Relaxed structures from a DFT study of Cu substituting for Si at the Σ5 (310)[001] symmetric tilt grain boundary in fluorite CoSi2

They can include metastable forms and reference structures, such as a clean host or a free molecule. Learned potentials proposed many of the starting structures, and made any amorphous part.

A periodic cell (58 Co, 1 Cu and 115 Si atoms), relaxed in r2SCAN with the first 30 atoms held:
174
Lattice="10.6311 0 0 0 8.4046 0 0 0 24.8159" pbc="T T T"
Co 2.725 0.786 0.029
Si 3.656 7.072 0.006
Co 8.019 0.847 0.064
Si 0.061 6.964 0.959
Si 1.296 2.67 1.147
Si 9.299 2.707 1.142
Si 6.72 2.503 1.173
Si 3.938 2.69 1.153
Co 5.468 6.508 1.215
Co 7.831 4.404 1.833
Si 4.041 0.046 1.969
Si 6.635 0.032 1.978
Si 9.235 0.237 1.963
Si 1.421 0.259 1.953
Co 2.629 4.325 1.968
Co 8.079 4.057 22.852
Si 1.355 8.123 22.975
Si 9.35 8.109 22.986
Si 1.401 2.174 23.518
Si 9.254 2.189 23.509
Co 5.449 6.568 23.541
Si 6.733 2.352 23.583
Si 3.936 2.537 23.591
Co 0.077 6.292 23.7
Co 10.608 3.738 24.37
Si 6.377 4.64 24.621
Co 4.04 4.792 24.641
Si 8.87 5.306 24.746
Si 1.798 5.151 24.792
Si 7.248 7.15 24.793
Co 5.316 1.778 2.724
Co 10.607 1.855 2.805
Si 1.355 5.993 2.825
Si 9.265 5.998 2.786
Si 3.973 5.972 2.87
Si 6.685 6.011 2.997
Si 9.244 3.536 3.615
Co 2.651 7.724 3.629
Si 1.337 3.513 3.66
Si 3.981 3.474 3.669
Si 6.624 3.483 3.658
Co 8.011 7.73 3.667
Si 1.312 0.99 4.5
Si 3.989 0.994 4.492
Si 6.641 0.99 4.499
Si 9.319 1.003 4.515
Co 5.308 5.152 4.548
Co 10.602 5.189 4.464
Co 2.643 2.659 5.349
Co 7.978 2.673 5.33
Si 1.313 6.883 5.323
Si 3.989 6.877 5.317
Si 6.637 6.885 5.347
Si 9.319 6.892 5.348
Co 5.316 0.155 6.175
Co 10.628 0.163 6.204
Si 3.97 4.332 6.192
Si 6.663 4.349 6.196
Si 1.312 4.36 6.169
Si 9.307 4.354 6.181
Si 1.317 1.847 7.04
Si 3.979 1.817 7.039
Si 6.657 1.819 7.049
Co 2.659 6.056 6.991
Co 7.975 6.067 7
Si 9.295 1.848 7.053
Co 5.335 3.515 7.867
Co 0.009 3.56 7.94
Si 1.304 7.714 7.884
Si 4.007 7.702 7.857
Si 6.623 7.706 7.876
Si 9.308 7.741 7.901
Si 3.993 5.188 8.65
Si 1.376 5.27 8.641
Si 9.284 5.283 8.633
Co 2.635 0.934 8.722
Si 6.675 5.184 8.668
Co 7.953 0.954 8.769
Si 1.388 2.62 9.545
Si 9.257 2.611 9.515
Si 3.944 2.69 9.453
Si 6.647 2.74 9.62
Co 5.32 6.819 9.6
Co 0.003 6.91 9.643
Co 2.647 4.377 10.338
Co 8.113 4.391 10.317
Si 3.959 0.104 10.365
Si 6.607 0.098 10.386
Co 0.066 4.435 10.413
Si 1.308 0.237 10.534
Si 9.286 0.23 10.565
Co 5.171 1.847 11.137
Si 6.669 5.896 11.17
Si 1.416 6.146 11.229
Si 3.916 6.089 11.152
Si 9.209 6.16 11.209
Co 10.6 2.073 11.285
Si 4.243 3.773 12.122
Si 8.888 3.356 12.247
Si 1.531 3.535 12.191
Co 6.587 3.616 12.22
Si 6.979 1.357 12.417
Co 2.648 7.662 12.424
Si 3.421 1.325 12.452
Co 7.887 7.65 12.457
Si 10.619 1.43 13.361
Cu 1.3 5.713 13.541
Co 5.189 1.905 13.638
Si 6.666 5.693 13.553
Si 9.317 5.84 13.601
Si 3.813 5.852 13.573
Co 2.834 3.754 14.08
Co 8.074 4.073 14.297
Si 1.4 8.116 14.373
Si 9.165 8.227 14.389
Si 3.993 8.343 14.393
Si 6.562 8.347 14.385
Co 5.275 6.578 15.106
Si 1.365 2.339 15.202
Si 9.265 2.382 15.22
Si 6.671 2.474 15.269
Co 10.556 6.624 15.297
Si 3.966 2.343 15.429
Si 1.362 4.874 15.906
Si 3.97 4.862 15.999
Si 6.647 4.914 16.046
Co 2.646 0.64 16.105
Co 7.92 0.708 16.072
Si 9.274 4.891 16.072
Co 0.025 3.205 16.827
Si 1.303 7.397 16.934
Si 4.009 7.389 16.912
Si 6.599 7.408 16.888
Si 9.261 7.443 16.941
Co 5.315 3.257 16.961
Si 1.319 1.52 17.75
Si 9.294 1.545 17.735
Co 2.66 5.702 17.678
Co 7.938 5.745 17.744
Si 3.992 1.521 17.789
Si 6.622 1.546 17.768
Si 1.331 4.036 18.536
Si 9.293 4.039 18.529
Si 3.974 4.063 18.624
Si 6.637 4.079 18.621
Co 5.31 8.243 18.611
Co 10.62 8.266 18.6
Co 2.649 2.361 19.432
Co 7.965 2.384 19.434
Si 1.344 6.564 19.409
Si 3.965 6.559 19.442
Si 9.29 6.573 19.419
Si 6.651 6.583 19.471
Si 9.289 0.703 20.238
Co 10.613 4.866 20.206
Si 1.351 0.662 20.256
Si 4.003 0.708 20.305
Si 6.632 0.71 20.283
Co 5.3 4.89 20.332
Si 1.273 3.158 21.064
Si 3.916 3.239 21.111
Si 6.687 3.244 21.12
Si 9.326 3.174 21.086
Co 2.669 7.428 21.164
Co 8.022 7.461 21.162
Si 1.311 5.74 21.842
Si 6.726 5.704 21.898
Si 9.332 5.723 21.911
Co 10.628 1.367 21.962
Co 5.312 1.624 22.036
Si 3.956 5.657 22.062
Co 2.451 4.04 22.777
Si 4.025 8.309 22.778
Si 6.655 8.319 22.754

A periodic cell (58 Co and 116 Si atoms), relaxed in r2SCAN with the first 30 atoms held:
174
Lattice="10.6311 0 0 0 8.4046 0 0 0 24.8159" pbc="T T T"
Co 2.725 0.786 0.029
Si 3.656 7.072 0.006
Co 8.019 0.847 0.064
Si 0.061 6.964 0.959
Si 1.296 2.67 1.147
Si 9.299 2.707 1.142
Si 6.72 2.503 1.173
Si 3.938 2.69 1.153
Co 5.468 6.508 1.215
Co 7.831 4.404 1.833
Si 4.041 0.046 1.969
Si 6.635 0.032 1.978
Si 9.235 0.237 1.963
Si 1.421 0.259 1.953
Co 2.629 4.325 1.968
Co 8.079 4.057 22.852
Si 1.355 8.123 22.975
Si 9.35 8.109 22.986
Si 1.401 2.174 23.518
Si 9.254 2.189 23.509
Co 5.449 6.568 23.541
Si 6.733 2.352 23.583
Si 3.936 2.537 23.591
Co 0.077 6.292 23.7
Co 10.608 3.738 24.37
Si 6.377 4.64 24.621
Co 4.04 4.792 24.641
Si 8.87 5.306 24.746
Si 1.798 5.151 24.792
Si 7.248 7.15 24.793
Co 5.316 1.775 2.722
Co 10.606 1.852 2.803
Si 1.352 5.989 2.822
Si 9.266 5.994 2.783
Si 3.973 5.968 2.866
Si 6.685 6.007 2.995
Si 9.241 3.529 3.612
Co 2.649 7.717 3.627
Si 1.337 3.507 3.657
Si 3.979 3.467 3.666
Si 6.623 3.476 3.655
Co 8.01 7.724 3.664
Si 1.308 0.979 4.495
Si 3.991 0.983 4.488
Si 6.638 0.979 4.497
Si 9.318 0.994 4.512
Co 5.307 5.143 4.543
Co 10.6 5.179 4.459
Co 2.641 2.644 5.342
Co 7.976 2.66 5.325
Si 1.313 6.868 5.319
Si 3.985 6.862 5.312
Si 6.639 6.871 5.346
Si 9.314 6.876 5.343
Co 5.315 0.139 6.172
Co 10.626 0.145 6.196
Si 1.307 4.342 6.159
Si 3.966 4.317 6.183
Si 6.66 4.335 6.191
Si 9.306 4.339 6.176
Si 1.314 1.826 7.03
Si 3.973 1.797 7.031
Si 6.657 1.801 7.045
Si 9.291 1.827 7.046
Co 2.654 6.032 6.988
Co 7.975 6.049 6.999
Si 4.002 7.674 7.833
Co 0.008 3.535 7.924
Co 5.326 3.494 7.853
Si 1.297 7.69 7.874
Si 6.62 7.683 7.871
Si 9.311 7.718 7.896
Si 1.378 5.24 8.634
Si 9.275 5.255 8.631
Co 2.627 0.908 8.716
Si 3.979 5.156 8.655
Si 6.669 5.158 8.66
Co 7.954 0.929 8.765
Si 3.945 2.672 9.443
Si 1.381 2.596 9.53
Si 9.253 2.591 9.507
Si 6.637 2.711 9.601
Co 5.314 6.783 9.596
Co 0 6.892 9.648
Si 3.995 0.073 10.273
Co 8.095 4.36 10.318
Si 6.619 0.061 10.381
Co 2.642 4.344 10.374
Co 0.056 4.396 10.369
Si 1.307 0.224 10.543
Si 9.284 0.214 10.566
Co 5.175 1.807 11.123
Si 6.665 5.872 11.171
Si 1.393 6.099 11.198
Si 3.919 6.052 11.164
Si 9.204 6.128 11.204
Co 10.6 2.067 11.291
Si 1.528 3.502 12.199
Co 6.564 3.592 12.25
Si 4.161 3.689 12.181
Si 8.869 3.358 12.252
Si 3.479 1.119 12.379
Si 6.969 1.337 12.413
Co 7.872 7.642 12.448
Co 2.584 7.545 12.511
Si 10.596 1.479 13.376
Co 5.145 1.858 13.621
Si 6.662 5.701 13.557
Si 1.339 5.795 13.597
Si 3.916 5.867 13.573
Si 9.254 5.863 13.577
Co 2.666 3.993 14.176
Co 8.073 4.089 14.308
Si 1.398 8.238 14.403
Si 9.178 8.237 14.368
Si 3.991 8.347 14.439
Si 6.572 8.354 14.394
Co 5.304 6.602 15.133
Si 1.343 2.397 15.223
Si 9.274 2.414 15.241
Si 6.652 2.481 15.237
Co 0.004 6.593 15.197
Si 3.925 2.433 15.386
Si 1.349 4.891 16.04
Si 3.974 4.918 16.035
Co 2.639 0.695 16.107
Co 7.942 0.718 16.056
Si 6.663 4.93 16.053
Si 9.297 4.91 16.066
Co 0.014 3.22 16.875
Co 5.313 3.281 16.936
Si 1.31 7.419 16.92
Si 4.008 7.429 16.925
Si 6.615 7.431 16.9
Si 9.297 7.445 16.903
Si 6.628 1.569 17.748
Si 9.291 1.552 17.738
Co 2.666 5.746 17.717
Co 7.963 5.769 17.736
Si 1.321 1.544 17.767
Si 4 1.554 17.775
Si 9.287 4.058 18.548
Si 1.339 4.06 18.565
Si 3.984 4.082 18.621
Si 6.643 4.096 18.606
Co 5.321 8.271 18.612
Co 10.626 8.271 18.581
Co 2.66 2.379 19.435
Co 7.962 2.395 19.433
Si 1.34 6.583 19.426
Si 9.3 6.589 19.421
Si 3.982 6.586 19.457
Si 6.659 6.596 19.463
Si 1.354 0.674 20.249
Si 9.294 0.709 20.229
Co 10.613 4.879 20.222
Si 4.006 0.721 20.304
Si 6.637 0.722 20.285
Co 5.31 4.903 20.328
Si 1.276 3.163 21.07
Si 9.327 3.178 21.087
Si 3.927 3.252 21.113
Si 6.686 3.252 21.119
Co 2.671 7.443 21.171
Co 8.025 7.47 21.161
Si 1.32 5.748 21.85
Si 6.731 5.712 21.898
Si 9.329 5.729 21.917
Co 10.629 1.368 21.961
Co 5.314 1.629 22.038
Si 3.958 5.665 22.057
Co 2.455 4.043 22.779
Si 4.028 8.317 22.783
Si 6.655 8.321 22.754

A periodic cell (58 Co, 1 Cu and 115 Si atoms), relaxed in r2SCAN with the first 30 atoms held:
174
Lattice="10.6311 0 0 0 8.4046 0 0 0 24.8159" pbc="T T T"
Co 2.725 0.786 0.029
Si 3.656 7.072 0.006
Co 8.019 0.847 0.064
Si 0.061 6.964 0.959
Si 1.296 2.67 1.147
Si 9.299 2.707 1.142
Si 6.72 2.503 1.173
Si 3.938 2.69 1.153
Co 5.468 6.508 1.215
Co 7.831 4.404 1.833
Si 4.041 0.046 1.969
Si 6.635 0.032 1.978
Si 9.235 0.237 1.963
Si 1.421 0.259 1.953
Co 2.629 4.325 1.968
Co 8.079 4.057 22.852
Si 1.355 8.123 22.975
Si 9.35 8.109 22.986
Si 1.401 2.174 23.518
Si 9.254 2.189 23.509
Co 5.449 6.568 23.541
Si 6.733 2.352 23.583
Si 3.936 2.537 23.591
Co 0.077 6.292 23.7
Co 10.608 3.738 24.37
Si 6.377 4.64 24.621
Co 4.04 4.792 24.641
Si 8.87 5.306 24.746
Si 1.798 5.151 24.792
Si 7.248 7.15 24.793
Co 5.315 1.776 2.722
Co 10.605 1.853 2.806
Si 1.36 5.998 2.813
Si 9.254 6.003 2.774
Si 3.977 5.971 2.879
Si 6.675 6.007 3.006
Si 9.234 3.534 3.615
Co 2.655 7.721 3.635
Si 1.338 3.511 3.66
Si 3.985 3.476 3.667
Si 6.61 3.487 3.654
Co 8.001 7.729 3.67
Co 10.597 5.201 4.435
Si 1.31 0.987 4.5
Si 3.998 0.983 4.497
Si 6.623 0.98 4.507
Si 9.306 1.007 4.516
Co 5.303 5.151 4.566
Co 2.663 2.651 5.339
Co 7.943 2.671 5.319
Si 1.315 6.872 5.322
Si 3.978 6.87 5.348
Si 9.3 6.876 5.348
Si 6.632 6.881 5.368
Si 1.324 4.365 6.123
Si 9.276 4.365 6.14
Co 10.616 0.139 6.192
Co 5.308 0.152 6.202
Si 3.972 4.322 6.215
Si 6.641 4.339 6.229
Si 1.322 1.819 7.009
Si 9.272 1.834 7.026
Co 2.642 6.032 7.018
Co 7.966 6.058 7.025
Si 3.97 1.819 7.059
Si 6.647 1.831 7.064
Co 0 3.532 7.791
Co 5.314 3.515 7.935
Si 1.305 7.704 7.855
Si 3.986 7.7 7.895
Si 6.622 7.715 7.907
Si 9.284 7.741 7.883
Si 9.341 5.24 8.642
Co 2.601 0.939 8.733
Si 1.293 5.221 8.66
Si 3.934 5.173 8.695
Si 6.687 5.184 8.698
Co 7.97 0.991 8.789
Si 1.302 2.678 9.463
Si 3.888 2.68 9.496
Si 9.327 2.695 9.485
Co 5.289 6.801 9.626
Co 10.624 6.968 9.619
Si 6.686 2.774 9.667
Si 6.572 0.111 10.374
Co 2.542 4.353 10.402
Co 8.152 4.415 10.354
Si 3.937 0.148 10.451
Si 1.335 0.302 10.574
Si 9.291 0.326 10.581
Co 5.22 1.864 11.106
Si 1.481 6.265 11.096
Si 9.086 6.332 11.107
Si 6.646 5.888 11.189
Si 3.929 6.015 11.173
Co 0.017 2.126 11.311
Co 10.579 4.818 11.767
Co 6.599 3.625 12.234
Si 4.209 3.686 12.193
Si 8.873 3.315 12.337
Si 6.996 1.369 12.407
Cu 3.055 1.463 12.422
Si 1.6 3.406 12.361
Co 7.856 7.667 12.448
Co 2.694 7.486 12.507
Si 10.599 1.433 13.385
Si 1.314 5.706 13.515
Si 9.331 5.749 13.52
Co 5.184 1.823 13.628
Si 6.684 5.715 13.569
Si 3.924 5.833 13.6
Co 2.766 3.928 14.213
Si 9.185 8.168 14.345
Co 8.018 4.078 14.356
Si 1.44 8.184 14.36
Si 3.988 8.379 14.35
Si 6.553 8.357 14.373
Co 5.309 6.599 15.143
Si 1.356 2.379 15.223
Si 6.637 2.442 15.245
Si 9.268 2.414 15.228
Co 0.027 6.557 15.172
Si 3.966 2.374 15.402
Co 7.96 0.695 16.033
Si 1.379 4.866 16.005
Si 3.999 4.896 16.046
Co 2.639 0.673 16.102
Si 6.655 4.921 16.07
Si 9.295 4.902 16.054
Co 0.019 3.215 16.862
Si 1.316 7.394 16.896
Si 4.012 7.42 16.898
Si 6.625 7.423 16.89
Si 9.316 7.42 16.875
Co 5.327 3.254 16.955
Si 6.649 1.545 17.744
Si 9.299 1.538 17.725
Co 2.674 5.729 17.709
Co 7.971 5.765 17.739
Si 1.325 1.534 17.755
Si 3.999 1.533 17.778
Si 9.295 4.047 18.538
Si 1.343 4.049 18.557
Si 3.99 4.067 18.62
Si 6.655 4.088 18.609
Co 0.003 8.258 18.565
Co 5.327 8.255 18.604
Co 2.659 2.366 19.432
Co 7.975 2.382 19.428
Si 1.347 6.574 19.416
Si 9.307 6.583 19.418
Si 3.985 6.577 19.452
Si 6.664 6.589 19.463
Si 1.351 0.665 20.244
Si 9.305 0.699 20.218
Co 10.617 4.873 20.215
Si 4.012 0.712 20.299
Si 6.64 0.716 20.28
Co 5.313 4.895 20.327
Si 1.278 3.158 21.066
Si 3.925 3.244 21.11
Si 6.695 3.244 21.114
Si 9.33 3.172 21.085
Co 2.671 7.438 21.166
Co 8.031 7.468 21.157
Si 1.32 5.744 21.846
Si 6.731 5.71 21.896
Si 9.332 5.726 21.913
Co 10.629 1.365 21.958
Co 5.316 1.626 22.035
Si 3.961 5.662 22.052
Co 2.457 4.041 22.776
Si 4.027 8.314 22.779
Si 6.659 8.318 22.751

A periodic cell (58 Co, 1 Cu and 115 Si atoms), relaxed in r2SCAN with the first 30 atoms held:
174
Lattice="10.6311 0 0 0 8.4046 0 0 0 24.8159" pbc="T T T"
Co 2.725 0.786 0.029
Si 3.656 7.072 0.006
Co 8.019 0.847 0.064
Si 0.061 6.964 0.959
Si 1.296 2.67 1.147
Si 9.299 2.707 1.142
Si 6.72 2.503 1.173
Si 3.938 2.69 1.153
Co 5.468 6.508 1.215
Co 7.831 4.404 1.833
Si 4.041 0.046 1.969
Si 6.635 0.032 1.978
Si 9.235 0.237 1.963
Si 1.421 0.259 1.953
Co 2.629 4.325 1.968
Co 8.079 4.057 22.852
Si 1.355 8.123 22.975
Si 9.35 8.109 22.986
Si 1.401 2.174 23.518
Si 9.254 2.189 23.509
Co 5.449 6.568 23.541
Si 6.733 2.352 23.583
Si 3.936 2.537 23.591
Co 0.077 6.292 23.7
Co 10.608 3.738 24.37
Si 6.377 4.64 24.621
Co 4.04 4.792 24.641
Si 8.87 5.306 24.746
Si 1.798 5.151 24.792
Si 7.248 7.15 24.793
Co 5.315 1.778 2.716
Co 10.609 1.85 2.807
Si 1.364 5.995 2.809
Si 9.262 5.997 2.771
Si 3.978 5.968 2.878
Si 6.677 6.006 3.005
Si 9.24 3.53 3.609
Co 2.655 7.716 3.635
Si 1.349 3.502 3.661
Si 3.986 3.474 3.668
Si 6.613 3.484 3.653
Co 8.008 7.723 3.665
Co 10.609 5.19 4.428
Si 1.312 0.979 4.502
Si 3.998 0.984 4.482
Si 6.634 0.978 4.486
Si 9.323 0.991 4.519
Co 5.304 5.148 4.566
Co 2.67 2.642 5.343
Co 7.954 2.659 5.31
Si 1.331 6.855 5.327
Si 3.98 6.864 5.348
Si 9.321 6.872 5.329
Si 6.647 6.875 5.365
Si 9.294 4.348 6.126
Si 1.337 4.36 6.122
Co 0.007 0.116 6.205
Co 5.316 0.163 6.165
Si 3.974 4.321 6.226
Si 6.657 4.334 6.216
Si 1.337 1.799 7.014
Si 9.286 1.812 7.005
Co 2.65 6.024 7.038
Co 8.012 6.043 7.004
Si 3.976 1.808 7.062
Si 6.65 1.829 7.056
Co 0.009 3.509 7.77
Si 4 7.701 7.85
Si 6.666 7.72 7.841
Co 5.323 3.52 7.921
Si 1.311 7.681 7.887
Si 9.312 7.718 7.909
Si 9.354 5.212 8.648
Si 1.307 5.181 8.676
Si 6.73 5.161 8.67
Co 2.608 0.92 8.766
Co 7.986 0.986 8.766
Si 3.923 5.166 8.789
Si 9.313 2.689 9.441
Si 1.27 2.635 9.461
Si 3.909 2.684 9.47
Co 5.389 6.827 9.467
Si 6.659 2.739 9.656
Co 0.023 6.899 9.657
Si 6.597 0.108 10.346
Co 2.486 4.233 10.425
Co 8.14 4.379 10.358
Si 3.985 8.393 10.373
Si 1.294 0.263 10.581
Si 9.291 0.287 10.561
Co 5.151 1.822 11.129
Si 1.597 6.222 11.118
Si 9.092 6.283 11.126
Si 6.596 5.889 11.15
Cu 4.054 6.003 11.228
Co 10.565 2.132 11.281
Co 0.003 4.785 11.776
Co 6.574 3.614 12.213
Si 4.187 3.747 12.172
Si 3.374 1.254 12.385
Si 6.935 1.355 12.41
Si 1.669 3.204 12.398
Si 8.855 3.329 12.366
Co 7.843 7.658 12.44
Co 2.603 7.597 12.583
Si 10.541 1.449 13.36
Si 1.29 5.697 13.528
Si 6.659 5.742 13.549
Si 9.33 5.729 13.527
Co 5.132 1.936 13.618
Si 3.859 5.906 13.584
Co 2.748 3.995 14.275
Si 9.176 8.155 14.347
Co 7.973 4.095 14.354
Si 1.366 8.188 14.401
Si 3.977 8.381 14.405
Si 6.556 8.366 14.377
Co 5.294 6.631 15.139
Si 1.341 2.397 15.197
Si 9.246 2.427 15.213
Co 10.621 6.553 15.195
Si 6.633 2.451 15.273
Si 3.929 2.406 15.419
Co 7.951 0.701 16.031
Si 1.365 4.881 16.021
Co 2.61 0.69 16.1
Si 3.994 4.928 16.054
Si 6.628 4.942 16.07
Si 9.262 4.899 16.057
Co 0.001 3.216 16.848
Si 1.301 7.396 16.903
Si 3.988 7.431 16.913
Si 6.618 7.43 16.898
Si 9.291 7.425 16.891
Co 5.313 3.264 16.967
Si 6.636 1.549 17.748
Si 9.289 1.542 17.725
Co 2.664 5.742 17.726
Co 7.951 5.764 17.747
Si 1.305 1.544 17.762
Si 3.984 1.54 17.782
Si 1.33 4.051 18.55
Si 9.285 4.05 18.539
Si 3.974 4.077 18.629
Si 6.644 4.09 18.619
Co 5.314 8.262 18.604
Co 10.621 8.261 18.571
Co 2.647 2.371 19.435
Co 7.967 2.383 19.428
Si 1.336 6.58 19.425
Si 9.295 6.583 19.42
Si 3.978 6.583 19.461
Si 6.652 6.595 19.469
Si 1.345 0.667 20.247
Si 9.296 0.702 20.226
Co 10.61 4.874 20.214
Si 4.002 0.717 20.302
Si 6.632 0.716 20.282
Co 5.306 4.897 20.332
Si 1.271 3.162 21.069
Si 3.919 3.246 21.112
Si 6.689 3.246 21.117
Si 9.324 3.173 21.084
Co 2.667 7.441 21.172
Co 8.023 7.468 21.16
Si 1.315 5.744 21.846
Si 6.729 5.709 21.898
Si 9.328 5.728 21.915
Co 10.627 1.367 21.959
Co 5.313 1.627 22.035
Si 3.955 5.664 22.058
Co 2.453 4.042 22.777
Si 4.026 8.316 22.782
Si 6.656 8.321 22.754

A periodic cell (58 Co, 1 Cu and 115 Si atoms), relaxed in r2SCAN with the first 30 atoms held:
174
Lattice="10.6311 0 0 0 8.4046 0 0 0 24.8159" pbc="T T T"
Co 2.725 0.786 0.029
Si 3.656 7.072 0.006
Co 8.019 0.847 0.064
Si 0.061 6.964 0.959
Si 1.296 2.67 1.147
Si 9.299 2.707 1.142
Si 6.72 2.503 1.173
Si 3.938 2.69 1.153
Co 5.468 6.508 1.215
Co 7.831 4.404 1.833
Si 4.041 0.046 1.969
Si 6.635 0.032 1.978
Si 9.235 0.237 1.963
Si 1.421 0.259 1.953
Co 2.629 4.325 1.968
Co 8.079 4.057 22.852
Si 1.355 8.123 22.975
Si 9.35 8.109 22.986
Si 1.401 2.174 23.518
Si 9.254 2.189 23.509
Co 5.449 6.568 23.541
Si 6.733 2.352 23.583
Si 3.936 2.537 23.591
Co 0.077 6.292 23.7
Co 10.608 3.738 24.37
Si 6.377 4.64 24.621
Co 4.04 4.792 24.641
Si 8.87 5.306 24.746
Si 1.798 5.151 24.792
Si 7.248 7.15 24.793
Co 5.316 1.776 2.718
Co 10.607 1.854 2.803
Si 1.36 5.995 2.812
Si 9.257 6.001 2.774
Si 3.977 5.968 2.874
Si 6.679 6.008 3.003
Si 6.613 3.485 3.649
Si 9.236 3.534 3.611
Co 2.657 7.718 3.631
Si 1.342 3.509 3.66
Si 3.986 3.473 3.665
Co 8.002 7.728 3.669
Co 10.599 5.196 4.435
Si 1.317 0.99 4.489
Si 4.001 0.982 4.49
Si 6.622 0.978 4.503
Si 9.305 1.008 4.504
Co 5.306 5.148 4.558
Co 2.668 2.647 5.338
Co 7.946 2.671 5.313
Si 1.323 6.863 5.315
Si 3.984 6.865 5.336
Si 9.302 6.874 5.345
Si 6.638 6.876 5.368
Si 1.331 4.363 6.123
Si 9.286 4.358 6.143
Co 5.306 0.148 6.198
Co 10.626 0.146 6.167
Si 3.98 4.315 6.209
Si 6.644 4.338 6.222
Si 1.328 1.825 7.011
Si 6.638 1.831 7.048
Si 9.284 1.835 7.005
Co 2.662 6.021 7.012
Co 7.972 6.043 7.025
Si 3.967 1.814 7.059
Co 0.016 3.536 7.8
Si 1.34 7.705 7.795
Si 9.272 7.746 7.846
Co 5.316 3.513 7.927
Si 3.992 7.691 7.878
Si 6.62 7.698 7.904
Si 1.31 5.228 8.672
Si 3.939 5.168 8.709
Si 6.71 5.163 8.708
Si 9.357 5.25 8.652
Co 2.595 0.936 8.756
Co 7.954 0.983 8.751
Si 9.32 2.655 9.426
Si 1.29 2.68 9.506
Si 3.89 2.695 9.482
Co 0.026 7.045 9.53
Co 5.317 6.789 9.633
Si 6.668 2.744 9.662
Si 3.976 0.095 10.352
Si 6.624 0.111 10.395
Co 2.557 4.339 10.443
Co 8.185 4.349 10.363
Si 9.277 0.267 10.542
Si 1.281 0.297 10.587
Co 5.169 1.853 11.126
Si 1.376 6.206 11.095
Si 9.259 6.209 11.072
Si 6.702 5.866 11.181
Si 3.9 6.057 11.176
Co 10.535 2.109 11.292
Co 0.025 4.647 11.956
Co 6.582 3.632 12.203
Si 4.238 3.798 12.202
Si 1.744 3.084 12.326
Co 7.942 7.608 12.288
Si 3.369 1.257 12.397
Si 8.813 3.244 12.385
Si 6.91 1.333 12.514
Co 2.617 7.555 12.463
Si 10.52 1.393 13.362
Si 1.311 5.697 13.545
Si 9.319 5.729 13.529
Co 5.073 2.063 13.597
Si 6.686 5.778 13.58
Si 3.879 5.903 13.599
Co 2.764 3.985 14.239
Cu 6.585 8.359 14.32
Co 7.971 4.077 14.36
Si 9.099 8.138 14.355
Si 1.407 8.166 14.367
Si 4.063 8.389 14.4
Si 1.34 2.389 15.183
Si 9.26 2.418 15.221
Co 5.25 6.539 15.186
Co 10.627 6.555 15.194
Si 6.642 2.389 15.28
Si 3.915 2.397 15.428
Si 1.375 4.876 16.013
Co 2.616 0.672 16.081
Co 8.031 0.722 16.131
Si 3.983 4.892 16.077
Si 6.629 4.898 16.078
Si 9.268 4.893 16.056
Co 0.02 3.221 16.849
Si 6.618 7.444 16.843
Si 1.308 7.39 16.906
Si 3.988 7.417 16.924
Si 9.316 7.4 16.907
Co 5.304 3.232 16.979
Co 2.657 5.728 17.735
Co 7.951 5.755 17.742
Si 1.321 1.534 17.753
Si 3.976 1.516 17.783
Si 6.639 1.539 17.768
Si 9.322 1.554 17.758
Si 9.29 4.05 18.538
Si 1.336 4.038 18.558
Si 3.976 4.068 18.634
Si 6.644 4.081 18.617
Co 0.006 8.258 18.584
Co 5.317 8.252 18.608
Co 2.652 2.36 19.438
Co 7.974 2.386 19.439
Si 1.341 6.574 19.432
Si 9.297 6.58 19.42
Si 3.979 6.576 19.463
Si 6.655 6.588 19.46
Si 9.303 0.698 20.233
Co 10.611 4.869 20.215
Si 1.351 0.662 20.255
Si 4.009 0.707 20.305
Si 6.636 0.715 20.283
Co 5.309 4.893 20.333
Si 1.274 3.158 21.069
Si 3.921 3.243 21.113
Si 6.692 3.244 21.121
Si 9.328 3.172 21.091
Co 2.67 7.436 21.177
Co 8.024 7.465 21.158
Si 1.316 5.742 21.849
Si 6.73 5.709 21.896
Si 9.329 5.726 21.914
Co 10.629 1.366 21.963
Co 5.315 1.625 22.036
Si 3.958 5.66 22.059
Co 2.454 4.04 22.777
Si 4.027 8.316 22.784
Si 6.657 8.318 22.753
